Relaxed structures from a DFT study of these cases:
- the reaction Mg(HCOO)* + F* + HCOOH(g) → Mg(HCOO)2* + HF(g) at a top Mg atom (originally bonded to 5 F) on MgF2(110)
- the reaction Mg(HCOO)2* → Mg vacancy + Mg(HCOO)2(g) at a top Mg atom (originally bonded to 5 F) on MgF2(110)
- the reaction Mg* + 2 F* → Mg vacancy + MgF2(g) at a top Mg atom (originally bonded to 5 F) on MgF2(110)
- the reaction Mg* + 2 F* + 2 HCOOH(g) → Mg vacancy + Mg(HCOO)2(g) + 2 HF(g) at a top Mg atom (originally bonded to 5 F) on MgF2(110)
- the vacancy left by removing a top Mg atom (originally bonded to 5 F) and 2 F on MgF2(110)
- the etch reaction MgF2(s) + 2 HCOOH(g) → Mg(HCOO)2(g) + 2 HF(g) of bulk MgF2 (P42/mnm)
- a top Mg atom (originally bonded to 5 F) carrying 1 HCOO (the surface has 1 F fewer) on MgF2(110)
- a top Mg atom (originally bonded to 5 F) carrying 2 HCOO (the surface has 2 F fewer) on MgF2(110)

They can include metastable forms and reference structures, such as a clean host or a free molecule. Learned potentials proposed many of the starting structures, and made any amorphous part.

A slab (C2F94H2Mg48O4), relaxed in r2SCAN+rVV10 with the first 40 atoms held:
150
Lattice="13.0206 0 0 6.5103 12.1487 0 0 0 30" pbc="T T F"
F 0.002 -0.001 6
F 6.512 -0.001 6
F 6.512 3.036 6
F 13.023 3.036 6
F 6.512 6.074 6
F 13.022 6.073 6
F 6.512 9.111 6
F 13.022 9.111 6
Mg 6.51 1.518 7.135
Mg 13.02 1.518 7.135
Mg 6.51 4.555 7.135
Mg 13.02 4.555 7.135
Mg 6.51 7.592 7.135
Mg 13.02 7.592 7.135
Mg 6.51 10.629 7.135
Mg 13.02 10.629 7.135
F 2.028 1.517 7.167
F 4.482 1.518 7.162
F 8.538 1.517 7.167
F 10.992 1.518 7.162
F 4.481 4.555 7.162
F 8.538 4.554 7.167
F 10.992 4.554 7.162
F 15.048 4.555 7.167
F 4.481 7.592 7.163
F 8.538 7.591 7.167
F 10.992 7.591 7.162
F 15.048 7.592 7.167
F 8.538 10.629 7.167
F 10.992 10.629 7.162
F 15.048 10.629 7.167
F 17.503 10.629 7.162
Mg 3.255 -0.001 7.346
Mg 9.765 -0.001 7.346
Mg 3.255 3.036 7.346
Mg 9.765 3.036 7.346
Mg 3.255 6.074 7.346
Mg 9.765 6.073 7.346
Mg 9.765 9.11 7.346
Mg 16.275 9.111 7.346
F 6.499 0.004 8.543
F 13.009 0.002 8.549
F 6.501 3.036 8.548
F 13.01 3.038 8.55
F 6.501 6.069 8.544
F 13.01 6.072 8.55
F 6.495 9.109 8.547
F 13.005 9.109 8.547
F 3.286 0.017 9.258
F 9.788 0.003 9.255
F 3.291 3.046 9.281
F 9.787 3.036 9.257
F 3.283 6.062 9.275
F 9.789 6.071 9.257
F 9.794 9.105 9.253
F 16.301 9.101 9.257
Mg 0.019 0 10.533
F 1.306 1.518 10.504
F 7.822 1.516 10.497
Mg 9.78 1.516 10.527
Mg 6.532 3.035 10.518
Mg 13.043 3.035 10.531
F 7.823 4.553 10.498
Mg 9.779 4.554 10.526
F 14.329 4.555 10.514
Mg 6.529 6.083 10.513
Mg 13.04 6.07 10.53
F 7.823 7.601 10.482
Mg 9.775 7.591 10.528
F 14.322 7.595 10.509
Mg 6.519 9.114 10.531
Mg 13.029 9.109 10.529
F 7.815 10.624 10.485
Mg 9.769 10.627 10.51
F 11.73 10.631 10.547
F 14.33 10.621 10.478
Mg 16.285 10.63 10.518
Mg 13.038 12.138 10.511
Mg 3.263 1.532 10.571
F 5.232 1.521 10.591
F 11.734 1.52 10.563
F 11.733 4.55 10.563
Mg 3.269 4.556 10.599
F 5.237 4.551 10.592
F 5.223 7.591 10.565
F 11.731 7.583 10.56
Mg 16.279 7.586 10.553
F 18.243 10.637 10.556
F 9.739 0.002 11.803
F 9.744 3.035 11.803
F 9.736 6.069 11.805
F 16.233 6.094 11.846
F 9.753 9.108 11.798
F 16.263 9.138 11.793
F 9.707 12.114 11.78
F 3.187 3.037 11.871
F 0.069 0.004 12.521
F 6.674 3.025 12.527
F 13.089 3.035 12.525
F 13.077 6.046 12.517
F 6.655 6.116 12.486
F 6.596 9.128 12.514
F 13.056 9.116 12.511
F 13.159 12.099 12.486
F 4.582 1.405 13.58
F 4.586 4.588 13.57
Mg 9.791 0.001 13.712
Mg 9.809 3.027 13.709
Mg 9.776 6.073 13.713
Mg 9.798 9.105 13.709
Mg 16.292 9.133 13.703
Mg 9.78 12.129 13.685
Mg 6.545 1.465 13.807
F 11.021 1.505 13.836
Mg 3.408 2.995 13.845
Mg 6.541 4.591 13.808
F 10.998 4.562 13.83
Mg 3.394 6.136 13.8
F 11.024 7.582 13.844
F 15.072 7.633 13.845
F 4.563 7.685 13.799
Mg 13.076 1.515 13.943
Mg 13.002 4.532 13.899
Mg 6.553 7.617 13.932
Mg 13.064 7.584 13.913
Mg 6.543 10.634 13.935
F 8.571 10.615 13.936
F 11.027 10.62 13.859
Mg 13.046 10.614 13.934
F 17.534 10.643 13.863
F 2.089 1.496 13.975
F 8.558 1.537 13.977
F 8.552 4.525 13.978
F 8.574 7.588 13.966
F 15.073 10.648 13.961
O 15.083 4.525 14.326
F 6.479 0.026 15.041
F 6.464 6.046 15.02
F 13.015 -0.001 15.076
F 12.877 3.032 15.078
F 12.958 6.058 15.06
F 6.54 9.121 15.08
F 13.014 9.096 15.066
O 6.282 3.023 15.165
C 15.237 4.938 15.578
O 4.127 2.935 15.764
O 16.03 5.838 15.824
C 5.336 3.006 16.031
H 14.64 4.433 16.342
H 5.637 3.056 17.086
